Relaxed surfaces of CdPdSb (F-43m)

Miller indices refer to the conventional cell with roughly a = 6.4 Å. A slab's termination, or an adsorbate's site, needn't be the most stable one. Unless it was free, the lattice is the bulk crystal's, which may come from another functional.

A (111) slab (4 Cd, 4 Pd and 4 Sb atoms), relaxed in r2SCAN with the first 6 atoms held:
12
Lattice="4.5284 0 0 -2.2642 3.9217 0 0 0 27.321" pbc="T T F"
Sb 2.264 1.307 10.887
Pd 0 0 11.812
Cd 0 2.614 12.736
Sb 0 0 14.585
Pd 0 2.614 15.509
Cd 2.264 1.307 16.434
Sb 0 2.614 7.362
Pd 2.264 1.307 8.143
Cd 0 0 9.022
Sb 0 2.614 18.399
Pd 2.264 1.307 19.149
Cd 0 0 19.914

A (110) slab (7 Cd, 7 Pd and 7 Sb atoms), relaxed in r2SCAN:
21
Lattice="4.5284 0 0 0 6.4041 0 0 0 27.9652" pbc="T T F"
Sb 0 3.18 7.158
Cd 0 0.058 7.25
Pd 2.264 1.69 7.318
Sb 2.264 6.392 9.43
Cd 2.264 3.235 9.498
Pd 0 4.765 9.452
Pd 2.264 1.579 11.716
Sb 0 3.176 11.733
Cd 0 6.382 11.708
Cd 2.264 3.174 13.983
Pd 0 4.769 13.983
Sb 2.264 6.39 13.983
Pd 2.264 1.579 16.249
Sb 0 3.176 16.233
Cd 0 6.382 16.257
Cd 2.264 3.235 18.467
Pd 0 4.765 18.513
Sb 2.264 6.392 18.535
Pd 2.264 1.69 20.647
Cd 0 0.058 20.715
Sb 0 3.18 20.807

A (331) slab (10 Cd, 10 Pd and 10 Sb atoms), relaxed in r2SCAN with the first 12 atoms held:
30
Lattice="4.5284 0 0 2.2642 9.8695 0 0 0 28.3375" pbc="T T F"
Sb 4.528 4.156 11.598
Pd 2.264 2.597 11.965
Cd 4.528 1.039 12.332
Sb 2.264 7.792 13.067
Pd 4.528 6.233 13.434
Cd 2.264 4.675 13.801
Sb 2.264 1.558 14.536
Pd 0 0 14.903
Cd 4.528 8.311 15.271
Sb 4.528 5.194 16.005
Pd 2.264 3.636 16.373
Cd 4.528 2.078 16.74
Sb 4.529 2.985 7.302
Pd 2.266 1.651 7.798
Cd 2.266 9.864 8
Sb 2.264 6.826 8.589
Pd 4.531 5.219 8.874
Cd 2.267 3.787 9.45
Sb 2.264 0.476 10.183
Pd 2.268 8.763 10.56
Cd 4.531 7.184 10.782
Sb 2.262 8.862 17.491
Pd 4.528 7.305 17.824
Cd 2.264 5.797 18.101
Sb 2.263 2.571 19.095
Pd 4.529 1.055 19.277
Cd 4.529 9.347 19.739
Sb 4.525 6.433 20.476
Pd 2.263 4.936 20.603
Cd 4.528 3.433 20.784

A (211) slab (10 Cd, 10 Pd and 10 Sb atoms), relaxed in r2SCAN with the first 12 atoms held:
30
Lattice="4.5284 0 0 0 11.0923 0 0 0 26.1452" pbc="T T F"
Pd 0 0.924 11.112
Cd 0 3.697 11.112
Sb 0 9.244 11.112
Cd 2.264 0 12.419
Sb 2.264 5.546 12.419
Pd 2.264 8.319 12.419
Sb 0 1.849 13.726
Pd 0 4.622 13.726
Cd 0 7.395 13.726
Pd 2.264 0.924 15.033
Cd 2.264 3.697 15.033
Sb 2.264 9.244 15.033
Sb 2.264 9.311 7.271
Cd 0 2.756 7.393
Pd 2.264 0.992 7.501
Sb 0 5.525 8.537
Pd 0 8.286 8.455
Cd 0 10.995 8.471
Cd 2.264 7.407 9.743
Pd 2.264 4.644 9.802
Sb 2.264 1.91 9.918
Sb 0 5.639 16.349
Cd 0 11.034 16.26
Pd 0 8.315 16.371
Pd 2.264 4.807 17.526
Sb 2.264 1.861 17.732
Cd 2.264 7.691 17.948
Cd 0 3.658 18.639
Pd 0 0.9 18.74
Sb 0 9.333 18.919
